Relaxed structures from a DFT study of these cases:
- bis(ethylcyclopentadienyl)ruthenium adsorbed on a full inhibitor layer of aniline (bound by aniline → C6H6N* + ½ H2; 2.0 per nm²) on bare Co(0001)
- the reaction Ru(EtCp)2 → C14H17Ru* + H* (by C-H scission; Ru(EtCp)2 = bis(ethylcyclopentadienyl)ruthenium) at a full inhibitor layer of aniline (bound by aniline → C6H6N* + ½ H2; 2.0 per nm²) on bare Co(0001)
- the reaction Ru(EtCp)2 → Ru(EtCp)* + EtCp* (Ru(EtCp)2 = bis(ethylcyclopentadienyl)ruthenium) at a full inhibitor layer of aniline (bound by aniline → C6H6N* + ½ H2; 2.0 per nm²) on bare Co(0001)
- the reaction [C6H5N]H* + Ru(EtCp)2 → [C6H5N]Ru(EtCp)* + EtCpH (Ru(EtCp)2 = bis(ethylcyclopentadienyl)ruthenium) at a full inhibitor layer of aniline (bound by aniline → C6H6N* + ½ H2; 2.0 per nm²) on bare Co(0001)
- bis(ethylcyclopentadienyl)ruthenium adsorbed on a full inhibitor layer of aniline (bound by aniline → C6H6N* + ½ H2; 2.0 per nm²), less one molecule per cell, on bare Co(0001)
- the reaction Ru(EtCp)2 → C14H17Ru* + H* (by C-H scission; Ru(EtCp)2 = bis(ethylcyclopentadienyl)ruthenium) at a full inhibitor layer of aniline (bound by aniline → C6H6N* + ½ H2; 2.0 per nm²), less one molecule per cell, on bare Co(0001)
- the reaction Ru(EtCp)2 → Ru(EtCp)* + EtCp* (Ru(EtCp)2 = bis(ethylcyclopentadienyl)ruthenium) at a full inhibitor layer of aniline (bound by aniline → C6H6N* + ½ H2; 2.0 per nm²), less one molecule per cell, on bare Co(0001)
- the reaction [C6H5N]H* + Ru(EtCp)2 → [C6H5N]Ru(EtCp)* + EtCpH (Ru(EtCp)2 = bis(ethylcyclopentadienyl)ruthenium) at a full inhibitor layer of aniline (bound by aniline → C6H6N* + ½ H2; 2.0 per nm²), less one molecule per cell, on bare Co(0001)

They can include metastable forms and reference structures, such as a clean host or a free molecule. Learned potentials proposed many of the starting structures, and made any amorphous part.

A slab (C26Co112H30N2Ru, net moment 199.5 μB), relaxed in r2SCAN+rVV10 with the first 56 atoms held:
171
Lattice="13.0347 0 0 -6.5174 11.2884 0 0 0 27.5" pbc="T T F"
Co 3.724 0.537 6
Co 10.242 0.537 6
Co -0.466 1.344 6
Co 6.052 1.344 6
Co 1.862 2.15 6
Co 8.38 2.15 6
Co 4.19 2.957 6
Co 10.707 2.957 6
Co 0 3.763 6
Co 6.517 3.763 6
Co 2.328 4.569 6
Co 8.845 4.569 6
Co -1.862 5.375 6
Co 4.655 5.375 6
Co 0.465 6.182 6
Co 6.983 6.182 6
Co -3.724 6.988 6
Co 2.793 6.988 6
Co -1.397 7.794 6
Co 5.121 7.794 6
Co 0.931 8.601 6
Co 7.448 8.601 6
Co -3.259 9.407 6
Co 3.259 9.407 6
Co -0.931 10.213 6
Co 5.586 10.213 6
Co -5.121 11.02 6
Co 1.397 11.02 6
Co 5.121 0.269 8.001
Co 11.638 0.269 8.001
Co 0.931 1.075 8.001
Co 7.448 1.075 8.001
Co 3.259 1.881 8.001
Co 9.776 1.881 8.001
Co -0.931 2.688 8.001
Co 5.586 2.688 8.001
Co 1.397 3.494 8.001
Co 7.914 3.494 8.001
Co 3.724 4.3 8.001
Co 10.242 4.3 8.001
Co -0.465 5.107 8.001
Co 6.052 5.107 8.001
Co 1.862 5.913 8.001
Co 8.38 5.913 8.001
Co -2.328 6.719 8.001
Co 4.19 6.719 8.001
Co 0 7.526 8.001
Co 6.517 7.526 8.001
Co -4.19 8.332 8.001
Co 2.328 8.332 8.001
Co -1.862 9.138 8.001
Co 4.655 9.138 8.001
Co 0.466 9.945 8.001
Co 6.983 9.945 8.001
Co -3.724 10.751 8.001
Co 2.793 10.751 8.001
Co 10.261 0.551 10.047
Co 0.02 3.78 10.035
Co 2.346 4.577 10.042
Co 4.674 5.382 10.05
Co -1.39 7.793 10.045
Co 5.115 7.795 10.037
Co 0.933 8.61 10.048
Co -3.251 9.415 10.021
Co 3.255 9.419 10.041
Co 3.738 0.533 10.098
Co 6.05 1.338 10.12
Co -0.447 1.354 10.064
Co 1.867 2.131 10.085
Co 8.387 2.14 10.052
Co 4.197 2.943 10.057
Co 10.71 2.982 10.063
Co 6.513 3.758 10.061
Co 8.877 4.596 10.089
Co -1.852 5.377 10.077
Co 0.482 6.197 10.051
Co 7.01 6.18 10.054
Co -3.726 6.996 10.071
Co 2.798 6.998 10.058
Co 7.441 8.629 10.055
Co -0.926 10.236 10.062
Co 5.598 10.211 10.073
Co -5.146 11.037 10.129
Co 1.402 11.039 10.052
Co -0.89 2.722 11.933
Co 7.958 3.507 11.924
Co 6.479 7.532 11.925
Co -4.206 8.349 11.938
Co -1.845 9.121 11.941
Co 11.656 0.266 11.965
Co 3.316 1.895 12.042
Co 9.82 1.88 11.977
Co 1.432 3.516 11.956
Co 3.742 4.298 11.951
Co -0.417 5.123 11.962
Co 6.042 5.135 11.986
Co 1.881 5.923 11.98
Co -2.319 6.713 11.984
Co 4.181 6.726 11.974
Co 0.005 7.53 11.977
Co 2.317 8.343 11.975
Co 4.62 9.131 11.963
Co 0.466 9.951 11.964
Co -3.739 10.684 11.967
Co 2.785 10.758 11.955
Co 7.432 1.082 12.078
Co 5.62 2.695 12.064
Co 10.316 4.307 12.132
Co 8.363 5.966 12.095
Co 5.123 0.235 12.154
Co 0.901 1.133 12.155
Co 6.935 9.887 12.151
N 4.062 0.927 13.729
N 6.785 2.235 13.657
C 9.146 2.998 13.949
C 7.736 3.26 13.904
C 7.323 4.636 13.899
C 2.802 0.357 13.952
C -3.835 10.224 14.016
H 9.457 1.958 14.113
H 6.254 4.83 14.079
C 8.259 5.696 14.145
C -5.149 9.629 14.123
C 0.35 0.588 14.225
C 1.627 1.186 14.154
C 10.101 4.045 14.188
C 9.655 5.394 14.19
C 6.728 10.44 14.197
H 4.283 1.721 14.325
H -2.962 9.654 14.318
H 6.618 1.612 14.445
H 1.431 10.855 14.39
H 1.772 2.209 14.485
H -2.691 6.17 14.509
H 1.989 7.19 14.49
H 7.818 8.604 14.469
H -0.489 1.174 14.585
H -1.948 3.805 14.569
H 7.897 6.621 14.572
H 5.81 10.003 14.569
H 4.344 6.701 14.789
H -0.625 7.292 15.04
H 3.94 10.737 15.248
H 4.292 8.375 15.318
C 1.559 7.196 15.485
C 1.235 10.845 15.457
C 4.557 7.363 15.635
H -0.999 10.722 15.553
C 0.164 7.24 15.779
H 5.633 7.326 15.825
H 10.343 0.96 16.124
C -0.053 10.771 16.073
C 3.686 11.162 16.227
C 2.235 10.904 16.479
Ru 1.095 9.013 16.62
C 2.285 7.152 16.716
C 3.761 6.955 16.869
H 5.67 10.836 17.04
H 3.946 5.894 17.08
C 0.014 7.227 17.2
C 4.627 10.649 17.307
H 4.495 9.578 17.455
C 0.147 10.766 17.489
H -0.919 7.255 17.744
C 1.553 10.842 17.737
C 1.322 7.181 17.776
H 4.108 7.498 17.752
H -0.627 10.712 18.24
H 4.437 11.145 18.261
H 2.018 10.863 18.711
H 1.55 7.151 18.831

A slab (C26Co112H30N2Ru, net moment 199.7 μB), relaxed in r2SCAN+rVV10 with the first 56 atoms held:
171
Lattice="13.0347 0 0 -6.5174 11.2884 0 0 0 27.5" pbc="T T F"
Co 3.724 0.537 6
Co 10.242 0.537 6
Co -0.466 1.344 6
Co 6.052 1.344 6
Co 1.862 2.15 6
Co 8.38 2.15 6
Co 4.19 2.957 6
Co 10.707 2.957 6
Co 0 3.763 6
Co 6.517 3.763 6
Co 2.328 4.569 6
Co 8.845 4.569 6
Co -1.862 5.375 6
Co 4.655 5.375 6
Co 0.465 6.182 6
Co 6.983 6.182 6
Co -3.724 6.988 6
Co 2.793 6.988 6
Co -1.397 7.794 6
Co 5.121 7.794 6
Co 0.931 8.601 6
Co 7.448 8.601 6
Co -3.259 9.407 6
Co 3.259 9.407 6
Co -0.931 10.213 6
Co 5.586 10.213 6
Co -5.121 11.02 6
Co 1.397 11.02 6
Co 5.121 0.269 8.001
Co 11.638 0.269 8.001
Co 0.931 1.075 8.001
Co 7.448 1.075 8.001
Co 3.259 1.881 8.001
Co 9.776 1.881 8.001
Co -0.931 2.688 8.001
Co 5.586 2.688 8.001
Co 1.397 3.494 8.001
Co 7.914 3.494 8.001
Co 3.724 4.3 8.001
Co 10.242 4.3 8.001
Co -0.465 5.107 8.001
Co 6.052 5.107 8.001
Co 1.862 5.913 8.001
Co 8.38 5.913 8.001
Co -2.328 6.719 8.001
Co 4.19 6.719 8.001
Co 0 7.526 8.001
Co 6.517 7.526 8.001
Co -4.19 8.332 8.001
Co 2.328 8.332 8.001
Co -1.862 9.138 8.001
Co 4.655 9.138 8.001
Co 0.466 9.945 8.001
Co 6.983 9.945 8.001
Co -3.724 10.751 8.001
Co 2.793 10.751 8.001
Co 0.007 3.775 10.043
Co 2.337 4.57 10.043
Co 4.66 5.375 10.046
Co 6.998 6.175 10.039
Co -1.377 7.805 10.033
Co 5.118 7.789 10.042
Co 0.94 8.611 10.045
Co -3.256 9.403 10.024
Co 3.26 9.418 10.038
Co 1.4 11.042 10.047
Co 3.733 0.533 10.089
Co 10.256 0.571 10.07
Co -0.448 1.36 10.073
Co 6.048 1.353 10.111
Co 1.864 2.128 10.089
Co 8.413 2.152 10.097
Co 4.199 2.942 10.082
Co 10.691 2.98 10.115
Co 6.52 3.745 10.063
Co 8.872 4.572 10.067
Co -1.86 5.372 10.067
Co 0.478 6.193 10.053
Co -3.72 7 10.05
Co 2.796 6.993 10.059
Co 7.443 8.613 10.068
Co -0.928 10.241 10.063
Co 5.599 10.209 10.057
Co -5.152 11.03 10.124
Co 11.666 0.248 11.949
Co -2.3 6.756 11.939
Co 6.486 7.488 11.946
Co -1.843 9.141 11.941
Co 0.475 9.944 11.95
Co -3.732 10.691 11.95
Co 2.794 10.743 11.942
Co 7.446 1.084 12.028
Co 3.288 1.893 12.045
Co -0.911 2.715 11.965
Co 1.418 3.502 11.958
Co 7.905 3.574 11.961
Co 3.725 4.298 11.967
Co -0.436 5.124 11.962
Co 6.031 5.126 11.955
Co 1.874 5.918 11.98
Co 8.4 5.965 11.981
Co 4.179 6.717 11.981
Co 0.016 7.535 11.974
Co -4.203 8.343 11.982
Co 2.326 8.327 11.978
Co 4.628 9.119 11.954
Co 5.136 0.251 12.149
Co 5.609 2.72 12.097
Co 10.275 4.376 12.131
Co 6.927 9.859 12.13
Co 0.905 1.095 12.167
Co 9.831 1.86 12.151
N 4.011 0.848 13.722
N 6.591 1.92 13.711
C 2.784 0.221 13.942
C 7.815 2.574 13.916
C 7.815 4.003 13.971
C -3.776 10.078 13.972
C 9.066 4.713 14.052
C -5.057 9.411 14.079
C 0.341 0.315 14.248
C 1.579 0.986 14.184
C 9.051 1.854 14.156
C 10.262 2.574 14.246
C 10.29 4.01 14.199
C 6.782 10.168 14.199
H 4.187 1.665 14.304
H 6.894 4.501 14.264
H 9.037 5.763 14.339
H -2.87 9.564 14.287
H 0.329 10.152 14.347
H 6.399 1.174 14.376
H -0.039 6.311 14.423
H 7.963 8.372 14.395
H 8.988 0.828 14.501
H 1.676 2.003 14.549
H 12.509 0.843 14.621
H 11.142 2.075 14.629
H -1.88 4.529 14.594
H 2.569 8.412 14.589
H 5.885 9.685 14.567
H -2.415 7.484 14.794
H 1.584 4.547 14.908
H 3.342 9.913 15.004
H 2.384 6.084 15.172
C -0.506 6.489 15.386
C 2.827 9.047 15.449
C 0.433 10.069 15.424
C -1.772 7.122 15.586
C 2.126 5.138 15.653
H 4.623 7.896 15.802
H 3.058 4.615 15.88
C 1.566 9.515 16.105
H -1.496 10.922 16.18
C 3.786 8.31 16.371
C -0.537 10.472 16.393
Ru -0.236 8.324 16.537
C 0.035 6.136 16.661
C 1.287 5.35 16.907
H 3.284 7.481 16.873
C -2.022 7.169 16.992
H 4.191 8.974 17.138
H 1.003 4.373 17.32
H -2.895 7.587 17.471
C 1.279 9.574 17.506
H 1.878 5.839 17.688
C -0.904 6.571 17.652
C -0.012 10.161 17.685
H 1.929 9.232 18.297
H -0.502 10.339 18.631
H -0.79 6.449 18.719

A slab (C12Co112H12N2, net moment 199.7 μB), relaxed in r2SCAN+rVV10 with the first 56 atoms held:
138
Lattice="13.0347 0 0 -6.5174 11.2884 0 0 0 22.5" pbc="T T F"
Co 3.724 0.537 6
Co 10.242 0.537 6
Co -0.466 1.344 6
Co 6.052 1.344 6
Co 1.862 2.15 6
Co 8.38 2.15 6
Co 4.19 2.957 6
Co 10.707 2.957 6
Co 0 3.763 6
Co 6.517 3.763 6
Co 2.328 4.569 6
Co 8.845 4.569 6
Co -1.862 5.375 6
Co 4.655 5.375 6
Co 0.465 6.182 6
Co 6.983 6.182 6
Co -3.724 6.988 6
Co 2.793 6.988 6
Co -1.397 7.794 6
Co 5.121 7.794 6
Co 0.931 8.601 6
Co 7.448 8.601 6
Co -3.259 9.407 6
Co 3.259 9.407 6
Co -0.931 10.213 6
Co 5.586 10.213 6
Co -5.121 11.02 6
Co 1.397 11.02 6
Co 5.121 0.269 8.001
Co 11.638 0.269 8.001
Co 0.931 1.075 8.001
Co 7.448 1.075 8.001
Co 3.259 1.881 8.001
Co 9.776 1.881 8.001
Co -0.931 2.688 8.001
Co 5.586 2.688 8.001
Co 1.397 3.494 8.001
Co 7.914 3.494 8.001
Co 3.724 4.3 8.001
Co 10.242 4.3 8.001
Co -0.465 5.107 8.001
Co 6.052 5.107 8.001
Co 1.862 5.913 8.001
Co 8.38 5.913 8.001
Co -2.328 6.719 8.001
Co 4.19 6.719 8.001
Co 0 7.526 8.001
Co 6.517 7.526 8.001
Co -4.19 8.332 8.001
Co 2.328 8.332 8.001
Co -1.862 9.138 8.001
Co 4.655 9.138 8.001
Co 0.466 9.945 8.001
Co 6.983 9.945 8.001
Co -3.724 10.751 8.001
Co 2.793 10.751 8.001
Co 0.01 3.776 10.044
Co 2.338 4.57 10.044
Co 4.659 5.376 10.046
Co 6.997 6.175 10.036
Co -3.72 7.001 10.047
Co -1.376 7.806 10.034
Co 5.116 7.79 10.043
Co -3.255 9.404 10.021
Co 3.259 9.418 10.042
Co 1.4 11.04 10.049
Co 3.736 0.533 10.089
Co 10.254 0.571 10.071
Co -0.448 1.36 10.071
Co 6.048 1.352 10.114
Co 1.867 2.128 10.089
Co 8.412 2.151 10.097
Co 4.2 2.942 10.083
Co 10.692 2.981 10.109
Co 6.52 3.745 10.061
Co 8.872 4.573 10.063
Co -1.858 5.373 10.066
Co 0.479 6.194 10.056
Co 2.795 6.993 10.062
Co 0.94 8.612 10.051
Co 7.443 8.613 10.064
Co -0.924 10.241 10.067
Co 5.596 10.209 10.057
Co -5.152 11.031 10.116
Co 11.662 0.25 11.948
Co -2.295 6.759 11.939
Co 6.487 7.489 11.94
Co -1.839 9.141 11.942
Co -3.736 10.693 11.944
Co 2.79 10.743 11.95
Co 7.445 1.08 12.03
Co 3.291 1.892 12.046
Co -0.911 2.715 11.961
Co 1.418 3.504 11.96
Co 7.905 3.576 11.958
Co 3.725 4.298 11.969
Co -0.433 5.127 11.965
Co 6.03 5.126 11.951
Co 1.871 5.918 11.987
Co 8.4 5.968 11.976
Co 4.176 6.718 11.982
Co 0.013 7.532 11.986
Co -4.2 8.346 11.976
Co 2.322 8.328 11.986
Co 4.624 9.119 11.96
Co 0.476 9.941 11.963
Co 9.83 1.87 12.147
Co 5.614 2.719 12.101
Co 10.277 4.382 12.124
Co 6.926 9.862 12.116
Co 5.138 0.244 12.158
Co 0.905 1.097 12.159
N 4.01 0.827 13.722
N 6.619 1.941 13.713
C 2.779 0.204 13.937
C 7.838 2.608 13.916
C 7.823 4.038 13.965
C 9.066 4.765 14.039
C -3.802 10.061 13.96
C -5.094 9.413 14.065
C 0.334 0.33 14.238
C 1.582 0.983 14.177
C 9.087 1.907 14.155
C 10.289 2.644 14.24
C 10.299 4.079 14.194
C 6.755 10.185 14.184
H 4.186 1.639 14.311
H 6.898 4.529 14.258
H 9.023 5.819 14.307
H -2.91 9.521 14.268
H 6.426 1.194 14.375
H 7.913 8.375 14.385
H 9.047 0.878 14.496
H 1.691 1.998 14.541
H 5.85 9.714 14.549
H 12.511 0.869 14.616
H 11.178 2.156 14.614
H -1.868 4.609 14.568

A slab (C26Co112H30N2Ru, net moment 199.9 μB), relaxed in r2SCAN+rVV10 with the first 56 atoms held:
171
Lattice="13.0347 0 0 -6.5174 11.2884 0 0 0 27.5" pbc="T T F"
Co 3.724 0.537 6
Co 10.242 0.537 6
Co -0.466 1.344 6
Co 6.052 1.344 6
Co 1.862 2.15 6
Co 8.38 2.15 6
Co 4.19 2.957 6
Co 10.707 2.957 6
Co 0 3.763 6
Co 6.517 3.763 6
Co 2.328 4.569 6
Co 8.845 4.569 6
Co -1.862 5.375 6
Co 4.655 5.375 6
Co 0.465 6.182 6
Co 6.983 6.182 6
Co -3.724 6.988 6
Co 2.793 6.988 6
Co -1.397 7.794 6
Co 5.121 7.794 6
Co 0.931 8.601 6
Co 7.448 8.601 6
Co -3.259 9.407 6
Co 3.259 9.407 6
Co -0.931 10.213 6
Co 5.586 10.213 6
Co -5.121 11.02 6
Co 1.397 11.02 6
Co 5.121 0.269 8.001
Co 11.638 0.269 8.001
Co 0.931 1.075 8.001
Co 7.448 1.075 8.001
Co 3.259 1.881 8.001
Co 9.776 1.881 8.001
Co -0.931 2.688 8.001
Co 5.586 2.688 8.001
Co 1.397 3.494 8.001
Co 7.914 3.494 8.001
Co 3.724 4.3 8.001
Co 10.242 4.3 8.001
Co -0.465 5.107 8.001
Co 6.052 5.107 8.001
Co 1.862 5.913 8.001
Co 8.38 5.913 8.001
Co -2.328 6.719 8.001
Co 4.19 6.719 8.001
Co 0 7.526 8.001
Co 6.517 7.526 8.001
Co -4.19 8.332 8.001
Co 2.328 8.332 8.001
Co -1.862 9.138 8.001
Co 4.655 9.138 8.001
Co 0.466 9.945 8.001
Co 6.983 9.945 8.001
Co -3.724 10.751 8.001
Co 2.793 10.751 8.001
Co 8.378 2.151 10.028
Co 0.03 3.763 10.018
Co 7.024 6.181 10.021
Co -1.401 7.781 10.032
Co 5.097 7.794 10.021
Co 0.952 8.574 10.011
Co 7.437 8.633 10.035
Co -3.268 9.4 10.006
Co 5.596 10.22 10.049
Co -0.958 10.252 10.026
Co 1.409 11.02 10.039
Co 3.74 0.515 10.102
Co 10.253 0.537 10.051
Co 6.024 1.337 10.128
Co -0.448 1.351 10.05
Co 1.888 2.127 10.078
Co 4.19 2.971 10.074
Co 10.705 2.98 10.059
Co 6.522 3.754 10.057
Co 2.358 4.597 10.075
Co 8.871 4.583 10.143
Co -1.857 5.367 10.079
Co 4.645 5.396 10.078
Co 0.492 6.177 10.053
Co -3.726 6.983 10.072
Co 2.791 6.988 10.082
Co 3.23 9.411 10.069
Co -5.139 11.037 10.121
Co 9.821 1.866 11.941
Co -0.873 2.714 11.912
Co 1.466 3.495 11.946
Co -0.411 5.101 11.924
Co 6.043 5.162 11.905
Co -0.026 7.526 11.949
Co 6.482 7.549 11.878
Co -4.199 8.334 11.92
Co -1.865 9.13 11.92
Co 4.628 9.188 11.919
Co 0.39 9.864 11.867
Co 11.686 0.282 11.965
Co 7.469 1.019 11.958
Co 3.392 1.839 12.014
Co 7.942 3.43 11.999
Co -2.339 6.681 12.004
Co -3.732 10.675 11.975
Co 0.92 1.135 12.134
Co 5.66 2.734 12.07
Co 3.759 4.304 12.076
Co 1.859 5.952 12.074
Co 8.319 5.961 12.129
Co 4.197 6.809 12.052
Co 2.298 8.418 12.101
Co 6.94 9.881 12.126
Co 2.805 10.778 12.087
Co 10.344 4.272 12.209
Co 5.211 0.232 12.426
N 3.908 0.997 13.812
N 6.882 2.985 13.825
Ru 1.031 10.56 13.923
C 2.646 0.393 13.961
C 9.318 3.291 14.035
C 7.966 3.814 13.995
C 2.817 4.631 14.042
C 2.976 6.94 13.969
C -3.977 10.256 14.014
C 1.448 1.188 14.14
H 7.149 2.022 14.051
C 4.213 4.963 14.07
C 7.784 5.254 14.052
C -2.78 5.548 14.133
C 2.02 5.849 14.086
C 8.923 6.104 14.135
C 4.321 6.414 14.052
C -5.288 9.64 14.106
C 6.57 10.427 14.146
C 0.172 0.576 14.158
H 9.445 2.219 14.194
H 2.727 7.966 14.236
C 10.437 4.144 14.25
H -3.11 9.701 14.349
H 4.075 1.774 14.447
H 2.435 3.695 14.421
H 4.986 4.297 14.434
H 6.828 5.614 14.414
H -1.961 6.206 14.413
H 12.354 1.155 14.499
H 1.545 2.197 14.515
H 0.049 5.175 14.526
H 5.143 6.968 14.49
H 8.816 7.106 14.528
H 7.681 8.621 14.467
H 5.645 9.984 14.497
H -1.657 3.732 14.595
H 0.279 6.907 14.708
C 0.751 5.935 14.89
H -1.49 8.759 15.11
C 8.007 0.528 15.725
H 8.336 1.554 15.746
C 2.326 10.666 15.739
H 3.405 10.661 15.717
C 6.649 0.089 15.779
H 5.781 0.73 15.783
C 1.477 9.522 15.835
H 1.799 8.496 15.919
C 0.117 9.95 15.871
C -1.078 9.063 16.079
C 0.988 5.718 16.388
H -2.545 10.62 16.462
H 1.399 4.724 16.576
H -0.736 8.141 16.56
H 1.697 6.445 16.79
H 0.054 5.807 16.948
C -2.161 9.714 16.933
H -3.004 9.035 17.074
H -1.771 9.984 17.917

A slab (C26Co112H30N2Ru, net moment 199.8 μB), relaxed in r2SCAN+rVV10 with the first 56 atoms held:
171
Lattice="13.0347 0 0 -6.5174 11.2884 0 0 0 27.5" pbc="T T F"
Co 3.724 0.537 6
Co 10.242 0.537 6
Co -0.466 1.344 6
Co 6.052 1.344 6
Co 1.862 2.15 6
Co 8.38 2.15 6
Co 4.19 2.957 6
Co 10.707 2.957 6
Co 0 3.763 6
Co 6.517 3.763 6
Co 2.328 4.569 6
Co 8.845 4.569 6
Co -1.862 5.375 6
Co 4.655 5.375 6
Co 0.465 6.182 6
Co 6.983 6.182 6
Co -3.724 6.988 6
Co 2.793 6.988 6
Co -1.397 7.794 6
Co 5.121 7.794 6
Co 0.931 8.601 6
Co 7.448 8.601 6
Co -3.259 9.407 6
Co 3.259 9.407 6
Co -0.931 10.213 6
Co 5.586 10.213 6
Co -5.121 11.02 6
Co 1.397 11.02 6
Co 5.121 0.269 8.001
Co 11.638 0.269 8.001
Co 0.931 1.075 8.001
Co 7.448 1.075 8.001
Co 3.259 1.881 8.001
Co 9.776 1.881 8.001
Co -0.931 2.688 8.001
Co 5.586 2.688 8.001
Co 1.397 3.494 8.001
Co 7.914 3.494 8.001
Co 3.724 4.3 8.001
Co 10.242 4.3 8.001
Co -0.465 5.107 8.001
Co 6.052 5.107 8.001
Co 1.862 5.913 8.001
Co 8.38 5.913 8.001
Co -2.328 6.719 8.001
Co 4.19 6.719 8.001
Co 0 7.526 8.001
Co 6.517 7.526 8.001
Co -4.19 8.332 8.001
Co 2.328 8.332 8.001
Co -1.862 9.138 8.001
Co 4.655 9.138 8.001
Co 0.466 9.945 8.001
Co 6.983 9.945 8.001
Co -3.724 10.751 8.001
Co 2.793 10.751 8.001
Co 10.257 0.542 10.037
Co -0.447 1.353 10.049
Co 8.378 2.147 10.032
Co 0.028 3.765 10.015
Co 0.489 6.18 10.045
Co 7.023 6.177 10.022
Co -1.404 7.781 10.033
Co 5.098 7.789 10.023
Co 0.948 8.578 10.028
Co 7.435 8.632 10.037
Co -3.266 9.401 10.012
Co -0.958 10.243 10.032
Co 5.595 10.216 10.05
Co 1.406 11.016 10.048
Co 3.739 0.519 10.1
Co 6.028 1.332 10.127
Co 1.885 2.13 10.074
Co 4.196 2.971 10.076
Co 10.705 2.981 10.057
Co 6.526 3.75 10.059
Co 2.359 4.601 10.084
Co 8.87 4.578 10.146
Co -1.859 5.366 10.079
Co 4.644 5.395 10.074
Co -3.729 6.981 10.072
Co 2.793 6.993 10.073
Co 3.232 9.406 10.063
Co -5.141 11.036 10.12
Co 9.824 1.864 11.937
Co -0.875 2.713 11.91
Co 1.459 3.503 11.942
Co -0.412 5.105 11.921
Co 6.04 5.154 11.903
Co -0.031 7.529 11.947
Co 6.48 7.542 11.881
Co -4.205 8.331 11.922
Co -1.872 9.121 11.93
Co 4.63 9.174 11.919
Co 0.386 9.879 11.901
Co 11.695 0.279 11.959
Co 7.476 1.009 11.969
Co 3.372 1.854 12.009
Co 7.943 3.42 12.013
Co -2.344 6.68 12.002
Co 4.186 6.79 12.049
Co -3.736 10.675 11.97
Co 2.844 10.781 12.045
Co 0.921 1.134 12.131
Co 5.658 2.724 12.061
Co 3.752 4.291 12.087
Co 1.848 5.963 12.067
Co 8.32 5.954 12.13
Co 2.287 8.412 12.109
Co 6.941 9.878 12.134
Co 10.345 4.27 12.208
Co 5.189 0.245 12.314
N 3.945 0.983 13.767
N 6.848 2.984 13.824
C 2.681 0.386 13.95
Ru 1.255 10.48 13.923
C 9.271 3.263 14.043
C 7.935 3.813 14.002
C 2.883 6.86 13.952
C -3.949 10.252 14.014
C 1.485 1.188 14.13
H 7.115 2.023 14.059
C 2.946 4.543 14.073
C 4.296 5.014 14.079
C 7.782 5.257 14.056
C -2.772 5.495 14.136
C 2.034 5.684 14.074
C 8.943 6.08 14.134
C 4.275 6.465 14.052
C -5.26 9.638 14.111
C 0.208 0.578 14.161
H 9.358 2.19 14.202
C 10.412 4.088 14.249
H 2.529 7.851 14.226
C 6.602 10.43 14.155
H -3.077 9.69 14.326
H 4.165 1.727 14.425
H 5.129 4.409 14.41
H 6.841 5.649 14.422
H -1.942 6.132 14.425
H -0.641 1.161 14.503
H 1.584 2.201 14.493
H 2.673 3.585 14.488
H 0.11 4.87 14.523
H 5.041 7.092 14.496
H 8.857 7.084 14.529
H 7.71 8.618 14.472
H 5.675 9.995 14.51
H -1.693 3.653 14.597
H 0.223 6.612 14.695
C 0.762 5.677 14.881
H -1.425 8.424 15.027
H 3.549 9.45 15.466
C 8.926 0.075 15.636
H 9.706 0.815 15.558
C 2.605 9.955 15.597
H -1.699 10.836 15.736
C 7.534 0.318 15.84
C 1.336 9.331 15.811
H 1.154 8.271 15.862
H 7.065 1.284 15.963
C 0.349 10.345 15.968
C -1.566 8.704 16.077
H -2.623 8.599 16.328
C -1.09 10.133 16.311
C 1.019 5.493 16.38
H 1.487 4.526 16.579
H -1.01 7.993 16.693
H 1.69 6.264 16.765
H 0.085 5.537 16.945
H -1.231 10.393 17.368
